Relaxed crystal structures

PrAu2Al (Pnma), relaxed in r2SCAN:
{"group": "Pnma", "cell": {"a": 7.402, "b": 4.575, "c": 10.31}, "sites": [["Pr", "4c", 0.1596, 0.25, 0.1426], ["Au", "4c", 0.1257, 0.25, 0.8149], ["Au", "4c", 0.2213, 0.25, 0.4432], ["Al", "4c", 0.461, 0.25, 0.8976]]}

NdCu2Al (P63/mmc), relaxed in r2SCAN:
{"group": "P6_3/mmc", "cell": {"a": 4.24, "c": 9.734}, "sites": [["Nd", "2c", "1/3", "2/3", 0.25], ["Cu", "4f", "1/3", "2/3", 0.551], ["Al", "2a", 0, 0, 0]]}

NdCu2Al (Pnma), relaxed in r2SCAN:
{"group": "Pnma", "cell": {"a": 7.67, "b": 6.476, "c": 5.906}, "sites": [["Nd", "4c", 0.0377, 0.25, 0.6562], ["Cu", "8d", 0.1681, 0.0599, 0.0894], ["Al", "4c", 0.3756, 0.25, 0.3416]]}

PrAu2Al (Pnma), relaxed in r2SCAN:
{"group": "Pnma", "cell": {"a": 8.156, "b": 7.101, "c": 5.836}, "sites": [["Pr", "4c", 0.0489, 0.25, 0.651], ["Au", "8d", 0.1755, 0.0497, 0.1078], ["Al", "4c", 0.3843, 0.25, 0.3494]]}
